Relaxed structures from a DFT study of the aqueous cleavage of the Si-N bond of Si(NH2)2F-N(SiH3)2 (a cluster model of silicon nitride) by OH⁻; 3 further explicit waters

They can include metastable forms and fragments. Learned potentials proposed many of the starting structures.

The reactants' complex (1 F, 17 H, 3 N, 4 O and 3 Si atoms, charge -1, singlet), relaxed in B3LYP-D4 in a continuum of water:
28
pbc="F F F"
N -1.781 -0.463 -0.268
Si -0.426 -1.35 0.265
N 0.377 -0.496 1.494
F -0.874 -2.747 0.98
N 0.551 -1.786 -1.086
Si 2.174 -1.149 -1.218
Si -0.016 -2.88 -2.326
O -1.594 1.288 2.876
O -1.092 2.287 -1.075
O 1.666 2.224 1.196
O -0.698 3.259 1.355
H -2.484 -0.201 0.424
H -2.241 -0.734 -1.136
H 0.946 -1.026 2.153
H 0.807 0.422 1.318
H 2.717 -1.641 -2.51
H 2.177 0.333 -1.219
H 3.049 -1.624 -0.119
H 0.043 -2.242 -3.664
H 0.805 -4.116 -2.368
H -1.422 -3.234 -2.016
H -1.014 0.575 2.541
H -1.284 1.353 -0.844
H -0.967 2.729 -0.18
H 1.892 2.23 0.255
H -1.298 2.091 2.345
H -0.776 4.198 1.573
H 0.762 2.698 1.256

The products' complex (1 F, 17 H, 3 N, 4 O and 3 Si atoms, charge -1, singlet), relaxed in B3LYP-D4 in a continuum of water:
28
pbc="F F F"
N -1.051 0.541 2.674
Si 0.447 0.369 1.863
N 0.798 1.77 0.891
F 1.672 0.469 2.962
N -0.941 -0.399 -1.353
Si -2.582 -0.026 -0.987
Si -0.064 -0.184 -2.817
O 0.528 -1.001 1.073
O 3.07 1.387 -0.704
O -1.193 -2.949 1.532
O 2.723 -1.427 -0.396
H -1.483 -0.268 3.117
H -1.266 1.392 3.19
H 1 2.626 1.411
H 0.094 1.994 0.186
H -2.77 1.312 -0.359
H -3.369 -0.041 -2.246
H -3.139 -1.031 -0.045
H 0.73 -1.394 -3.157
H -1.039 0.078 -3.907
H 0.888 0.96 -2.773
H -0.374 -0.674 -0.527
H 2.777 1.603 -1.602
H 2.261 1.537 -0.136
H -2.038 -2.629 1.184
H -0.549 -2.197 1.36
H 1.902 -1.317 0.161
H 2.969 -0.499 -0.594

An intermediate (1 F, 17 H, 3 N, 4 O and 3 Si atoms, charge -1, singlet), relaxed in B3LYP-D4 in a continuum of water:
28
pbc="F F F"
N 0.221 0.825 1.774
Si -0.024 -0.228 0.403
N -0.142 1.66 -0.699
F 0.084 -1.608 1.43
N -1.705 -0.512 -0.097
Si -1.948 -1.352 -1.585
Si -2.977 0.059 0.916
O 1.085 -0.675 -0.668
O 2.081 -3.067 -0.524
O 3.012 1.544 1.574
O 3.192 0.736 -1.108
H 0.096 0.413 2.697
H -0.124 1.781 1.77
H -0.292 1.44 -1.685
H -0.895 2.294 -0.419
H -3.405 -1.541 -1.806
H -1.408 -0.604 -2.753
H -1.308 -2.694 -1.593
H -4.288 -0.347 0.352
H -2.881 -0.479 2.3
H -2.971 1.544 1.035
H 0.733 2.189 -0.648
H 1.669 -2.136 -0.548
H 1.672 -3.487 0.247
H 3.174 1.323 0.629
H 2.065 1.285 1.704
H 2.334 0.194 -0.972
H 2.951 1.444 -1.723

An intermediate (1 F, 17 H, 3 N, 4 O and 3 Si atoms, charge -1, singlet), relaxed in B3LYP-D4 in a continuum of water:
28
pbc="F F F"
N -0.128 0.985 -1.35
Si -0.336 -0.05 0.067
N 0.471 -1.605 0.227
F -1.623 -0.874 -0.835
N -1.529 0.436 1.297
Si -0.976 0.807 2.892
Si -3.21 0.421 0.886
O 1.033 0.708 0.923
O 3.531 0.052 -0.023
O 2.436 -1.96 -1.734
O 1.398 -0.014 -3.434
H 0.341 1.877 -1.197
H -0.975 1.15 -1.891
H 1.098 -1.699 1.024
H -0.136 -2.42 0.18
H -0.302 2.128 3.022
H -2.161 0.856 3.794
H -0.067 -0.228 3.448
H -3.487 1.096 -0.408
H -3.84 -0.926 0.855
H -3.948 1.194 1.925
H 1.017 1.675 0.92
H 2.646 0.308 0.338
H 3.313 -0.663 -0.657
H 1.697 -1.886 -1.063
H 2.141 -1.351 -2.449
H 0.834 0.327 -2.672
H 0.762 -0.344 -4.087
